Monoclinic Hf5Te4Se4 from first principles

This crystal was modelled from Hf5Te8 (C2/m; itself a constructed crystal) by replacing 50% of the Te by Se in an ordered pattern.

Method
The geometry is from r2SCAN (VASP, 450 eV cutoff) under symmetry constraints. Values from PBEsol (GPAW) and the machine-learned potential MACE-MPA-0 follow a separate relaxation.

Computing times, on virtual CPUs of a shared Intel Xeon server
Method | k-points | One run
r2SCAN (VASP) | 5×5×5 | not given
r2SCAN (GPAW) | 5×5×5 | 8.3 min on 8 CPUs
PBEsol (GPAW) | 5×5×5 | 2.9 min on 8 CPUs
OFR2 (VASP) | 5×5×5 | not given
MACE-MPA-0 | n/a | under 1 s on 1 CPU
One run is the wall time to compute the 13-atom cell from scratch, at fixed geometry with those k-points, plus any analysis of its bands, orbitals and charges, which differs between methods.

The density of states is a broadened average over interpolated bands, and can be 20% or more from the value at the Fermi level itself.

Properties
Formation energy (eV/atom): r2SCAN gives −1.182, PBEsol gives −1.044, MACE-MPA-0 gives −1.043
Volume per atom (Å³): r2SCAN gives 25.74, PBEsol gives 24.59, MACE-MPA-0 gives 26.20
Bulk modulus (GPa): MACE-MPA-0 gives 50
Density of states within 0.4 eV of E_F (states/eV per atom): r2SCAN gives 0.40, PBEsol gives 0.41

It has no band gap in r2SCAN, and the states at the Fermi level are mainly Hf d.

Stability
At 0 K, MACE-MPA-0 finds no imaginary vibration in a supercell of 52 atoms. Its r2SCAN energy of mixing from Hf5Te8 and Hf5Se8 in the C2/m structure is +25 meV/atom.

Structure
The crystal is monoclinic (C2/m). Its primitive cell in POSCAR format:
Hf5Te4Se4
1.0
6.4474 -3.8475 -0.14
6.4474 3.8475 -0.14
-6.5167 0 6.8851
Te Se Hf
4 4 5
Direct
0.0598 0.0598 0.3524
0.9402 0.9402 0.6476
0.4418 0.4418 0.6684
0.5582 0.5582 0.3316
0.9604 0.4571 0.1618
0.0396 0.5429 0.8382
0.5429 0.0396 0.8382
0.4571 0.9604 0.1618
0 0 0
0.7299 0.2701 0.5
0.2701 0.7299 0.5
0.2506 0.2506 0.0053
0.7494 0.7494 0.9947